Relaxed point defects in F2HgMgBa2P2 (P-4m2)

Each is one defect in a periodic cell, named by the atoms that it adds and removes. Nearby atoms may have rearranged, and its site needn't be the most stable one. Unless it was free, the lattice is the bulk crystal's, which may come from another functional.

One F vacancy (Ba12F11Hg6Mg6P12, charge +1), loosely relaxed in r2SCAN+rVV10:
47
Lattice="-4.2915 8.583 0 0 -4.2915 -9.4742 -8.583 -8.583 0" pbc="T T T"
F -8.607 -8.565 -9.455
F -6.43 -2.146 -9.47
F -4.273 -0.031 -9.452
F -6.337 2.241 -9.472
Ba -8.603 -6.399 -7.956
Ba -4.285 -6.434 -7.967
Ba -8.597 -2.154 -7.964
Ba -4.275 -2.191 -7.958
Ba -8.584 -10.639 -7.855
Ba -4.288 2.057 -7.857
P -6.441 -8.575 -6.301
P -10.757 -4.286 -6.315
P -6.443 -4.297 -6.314
P -2.121 -4.29 -6.32
P -6.431 -0.01 -6.323
P -2.147 -0.002 -6.282
Mg -8.59 -4.292 -4.752
Mg -4.291 -4.296 -4.76
Mg -8.573 0.001 -4.775
Mg -8.581 -8.565 -4.725
Hg -10.727 -6.418 -4.715
Hg -6.444 -6.419 -4.73
Hg -6.443 -2.158 -4.739
Hg -2.145 -2.167 -4.71
Hg -10.735 -2.149 -4.729
Mg -4.312 -0.021 -4.747
Hg -6.442 2.143 -4.737
Mg -4.296 4.296 -4.733
P -8.586 -6.443 -3.162
P -4.298 -2.155 -3.186
P -8.587 -2.146 -3.195
P -8.578 2.148 -3.196
P -4.299 2.144 -3.184
P -4.287 6.457 -3.16
Ba -10.653 0.008 -1.622
Ba -2.227 -0.003 -1.618
Ba -10.729 -4.29 -1.5
Ba -6.451 -4.298 -1.51
Ba -6.443 0 -1.531
Ba -6.424 4.298 -1.499
F -6.525 -6.51 -0.003
F -4.298 -4.299 -0.009
F -6.443 -2.138 0
F -10.822 -2.041 -0.006
F -8.597 0.004 -0.034
F -4.291 -0.02 -0.035
F -2.045 2.055 -0.004

One F vacancy (Ba12F11Hg6Mg6P12, charge -1), loosely relaxed in r2SCAN+rVV10:
47
Lattice="-4.2915 8.583 0 0 -4.2915 -9.4742 -8.583 -8.583 0" pbc="T T T"
F -8.562 -8.545 -9.464
F -6.447 2.112 -9.471
F -10.733 -6.505 -9.436
F -6.462 -6.379 -9.445
Ba -8.712 -10.675 -7.96
Ba -8.624 -6.394 -7.882
Ba -4.312 -6.45 -7.94
Ba -4.288 -2.161 -7.934
Ba -8.497 -2.117 -7.878
Ba -4.291 2.122 -7.929
P -10.761 -3.986 -6.677
P -6.46 -8.485 -6.289
P -6.446 -4.299 -6.268
P -2.148 -4.347 -6.317
P -2.155 -0.082 -6.284
P -6.433 -0.004 -6.295
Hg -10.55 -6.33 -4.778
Mg -8.697 -4.367 -4.78
Hg -10.759 -2.114 -4.846
Mg -4.168 4.253 -4.844
Mg -8.612 -8.477 -4.671
Mg -4.286 -4.32 -4.742
Hg -2.121 -2.21 -4.745
Hg -6.435 -2.146 -4.732
Mg -8.605 0.034 -4.744
Mg -4.24 0.018 -4.739
Hg -6.414 2.138 -4.707
Hg -6.497 -6.412 -4.618
P -8.611 -2.159 -3.24
P -4.281 -2.157 -3.188
P -8.559 2.143 -3.163
P -4.271 2.138 -3.199
P -4.265 6.415 -3.216
P -8.348 -6.461 -2.781
Ba -10.716 -4.324 -1.572
Ba -6.454 -4.18 -1.571
Ba -6.438 0.022 -1.553
Ba -6.42 4.269 -1.553
Ba -10.714 -0.12 -1.504
Ba -2.143 -0.032 -1.538
F -2.209 2.126 -0.06
F -4.354 -4.346 -0.016
F -8.578 0.049 -0.014
F -4.304 -0.025 -0.007
F -6.41 2.149 -0.008
F -4.292 4.267 -0.01
F -4.324 8.523 -0.002

One F vacancy (Ba12F11Hg6Mg6P12, charge -3), loosely relaxed in r2SCAN+rVV10:
47
Lattice="-4.2915 8.583 0 0 -4.2915 -9.4742 -8.583 -8.583 0" pbc="T T T"
F -6.39 -6.365 -9.362
F -4.279 -4.318 -9.427
F -8.441 -4.223 -9.42
F -6.437 -2.124 -9.401
F -8.519 0.047 -9.438
Ba -8.641 -10.493 -7.975
Ba -4.361 1.872 -7.966
Ba -8.708 -6.376 -7.921
Ba -4.307 -6.445 -7.85
Ba -4.307 -2.196 -7.882
Ba -8.685 -2.132 -7.87
P -11.315 -4.35 -7.457
P -2.241 -4.328 -6.329
P -6.5 -8.387 -6.223
P -6.533 -4.246 -6.17
P -6.489 -0.036 -6.237
P -2.169 -0.016 -6.222
Mg -4.042 4.275 -5.13
Hg -10.589 -2.32 -5.003
Hg -10.497 -6.136 -4.887
Mg -4.324 -4.303 -4.721
Hg -2.054 -2.215 -4.738
Mg -4.256 -0.002 -4.725
Hg -6.416 2.159 -4.71
Mg -8.561 -8.556 -4.606
Mg -8.673 -4.162 -4.61
Hg -6.481 -2.11 -4.596
Mg -8.691 -0.065 -4.625
Hg -6.574 -6.362 -4.505
P -4.244 2.109 -3.262
P -4.229 -2.16 -3.18
P -4.228 6.368 -3.24
P -8.558 2.164 -3.144
P -8.42 -2.051 -2.858
P -8.488 -6.664 -2.749
Ba -10.72 -4.388 -1.704
Ba -2.186 -0.028 -1.581
Ba -6.41 4.248 -1.591
Ba -6.396 -4.184 -1.493
Ba -6.384 0.039 -1.515
Ba -10.639 -0.054 -1.319
F -8.601 -4.178 -0.071
F -10.815 -2.375 -0.145
F -4.284 4.105 -0.101
F -6.374 -6.251 -0.036
F -2.146 -2.141 -0.043
F -2.178 2.076 -0.003

One F vacancy (Ba12F11Hg6Mg6P12, charge -2, atomic moments summing to 0.5 μB), loosely relaxed in r2SCAN+rVV10:
47
Lattice="-4.2915 8.583 0 0 -4.2915 -9.4742 -8.583 -8.583 0" pbc="T T T"
F -8.531 0.045 -9.464
F -6.418 -6.382 -9.404
F -8.458 -4.251 -9.425
F -4.297 -4.312 -9.449
F -6.426 -2.138 -9.435
Ba -8.638 -10.498 -7.981
Ba -8.678 -6.384 -7.89
Ba -4.307 -6.439 -7.892
Ba -4.305 -2.183 -7.9
Ba -8.625 -2.115 -7.901
Ba -4.334 1.945 -7.939
P -11.187 -4.27 -7.209
P -2.225 -4.322 -6.33
P -6.47 -0.025 -6.266
P -6.48 -8.444 -6.231
P -6.524 -4.298 -6.19
P -2.161 -0.006 -6.222
Hg -10.657 -2.301 -4.98
Mg -4.116 4.256 -5.017
Hg -10.536 -6.191 -4.822
Mg -8.689 -4.27 -4.657
Mg -4.318 -4.316 -4.728
Hg -2.072 -2.206 -4.734
Hg -6.463 -2.137 -4.658
Mg -8.651 -0.021 -4.683
Mg -4.263 0 -4.731
Hg -6.419 2.155 -4.722
Mg -8.575 -8.545 -4.605
Hg -6.556 -6.399 -4.503
P -4.253 -2.163 -3.189
P -4.265 2.113 -3.242
P -4.229 6.373 -3.234
P -8.551 2.151 -3.147
P -8.512 -2.094 -3.034
P -8.481 -6.659 -2.738
Ba -10.726 -4.366 -1.663
Ba -2.2 -0.018 -1.583
Ba -6.404 4.263 -1.571
Ba -6.418 -4.213 -1.509
Ba -6.402 0.018 -1.53
Ba -10.616 -0.031 -1.364
F -8.606 -4.165 -0.067
F -10.8 -2.288 -0.088
F -4.281 4.16 -0.062
F -6.362 -6.275 -0.018
F -2.119 -2.12 -0.03
F -2.175 2.084 -0.002

One F vacancy (Ba12F11Hg6Mg6P12, atomic moments summing to 0.3 μB), relaxed in r2SCAN+rVV10:
47
Lattice="-4.2915 8.583 0 0 -4.2915 -9.4742 -8.583 -8.583 0" pbc="T T T"
F -10.72 -6.439 -9.463
F -6.437 -6.416 -9.467
Ba -4.291 -6.439 -7.952
Ba -8.631 -10.718 -7.926
Ba -8.58 -6.431 -7.944
Ba -8.539 -2.146 -7.925
Ba -4.291 -2.145 -7.948
Ba -4.291 2.148 -7.946
P -6.434 -8.59 -6.325
P -10.715 -4.274 -6.334
P -6.432 -4.285 -6.308
P -2.143 -4.3 -6.298
P -6.433 0.008 -6.303
P -2.137 0.004 -6.296
Mg -8.578 -4.29 -4.75
Mg -4.283 4.289 -4.753
Mg -8.576 -8.576 -4.745
Hg -10.704 -6.417 -4.728
Hg -6.437 -6.443 -4.747
Mg -4.292 -4.292 -4.746
Hg -10.728 -2.148 -4.738
Hg -6.428 -2.134 -4.73
Hg -2.146 -2.147 -4.726
Mg -8.588 0.004 -4.749
Mg -4.281 0.009 -4.745
Hg -6.439 2.143 -4.715
P -8.558 -6.426 -3.166
P -8.579 -2.144 -3.19
P -4.286 -2.141 -3.184
P -8.593 2.145 -3.181
P -4.28 2.151 -3.186
P -4.285 6.44 -3.189
Ba -10.726 -4.285 -1.526
Ba -6.443 -4.247 -1.543
Ba -10.726 -0.034 -1.534
Ba -6.437 0.005 -1.53
Ba -2.142 -0.001 -1.524
Ba -6.437 4.296 -1.527
F -8.575 -4.304 -0.003
F -4.313 -4.315 -0.013
F -2.141 -2.14 -0.001
F -12.869 0.001 -0.006
F -8.595 0.014 -0.011
F -4.293 -0.005 -0.008
F -6.422 2.157 -0.014
F -2.152 2.154 -0.011
F -4.293 4.29 -0.007
